Relaxed crystal structures

GdNiP (P63/mmc), relaxed in r2SCAN:
{"group": "P6_3/mmc", "cell": {"a": 3.884, "c": 7.91}, "sites": [["Gd", "2a", 0, 0, 0], ["Ni", "2c", "1/3", "2/3", 0.25], ["P", "2d", "1/3", "2/3", 0.75]]}

GdNiSi (Pnma), relaxed in r2SCAN:
{"group": "Pnma", "cell": {"a": 6.977, "b": 4.192, "c": 7.076}, "sites": [["Gd", "4c", 0.9866, 0.25, 0.6983], ["Ni", "4c", 0.1829, 0.25, 0.0825], ["Si", "4c", 0.312, 0.25, 0.4106]]}

GdBeB (P63/mmc), relaxed in r2SCAN:
{"group": "P6_3/mmc", "cell": {"a": 3.574, "c": 7.91}, "sites": [["Gd", "2a", 0, 0, 0], ["Be", "2c", "1/3", "2/3", 0.25], ["B", "2d", "1/3", "2/3", 0.75]]}

GdNiP (I41md), relaxed in r2SCAN:
{"group": "I4_1md", "cell": {"a": 3.91, "c": 13.489}, "sites": [["Gd", "4a", 0, 0, 0], ["Ni", "4a", 0, 0, 0.5852], ["P", "4a", 0, 0, 0.4172]]}

GdCoP (I41md), relaxed in r2SCAN:
{"group": "I4_1md", "cell": {"a": 3.932, "c": 13.341}, "sites": [["Gd", "4a", 0, 0, 0], ["Co", "4a", 0, 0, 0.588], ["P", "4a", 0, 0, 0.4194]]}

YCoP (I41md), no spin, relaxed in r2SCAN:
{"group": "I4_1md", "cell": {"a": 3.882, "c": 13.229}, "sites": [["Y", "4a", 0, 0, 0], ["Co", "4a", 0, 0, 0.5879], ["P", "4a", 0, 0, 0.4195]]}

GdWP (P-62m), relaxed in r2SCAN:
{"group": "P-62m", "cell": {"a": 7.136, "c": 3.735}, "sites": [["Gd", "3g", 0.5964, 0, 0.5], ["W", "3f", 0.2397, 0, 0], ["P", "2c", "1/3", "2/3", 0], ["P", "1b", 0, 0, 0.5]]}

GdWB (P-62m), relaxed in r2SCAN:
{"group": "P-62m", "cell": {"a": 6.715, "c": 3.813}, "sites": [["Gd", "3g", 0.5919, 0, 0.5], ["W", "3f", 0.2297, 0, 0], ["B", "2c", "1/3", "2/3", 0], ["B", "1b", 0, 0, 0.5]]}

GdNiP (P63/mmc), relaxed in r2SCAN:
{"group": "P6_3/mmc", "cell": {"a": 3.887, "c": 15.817}, "sites": [["Gd", "2a", 0, 0, 0], ["Gd", "2b", 0, 0, 0.25], ["Ni", "4f", "1/3", "2/3", 0.126], ["P", "4f", "1/3", "2/3", 0.624]]}
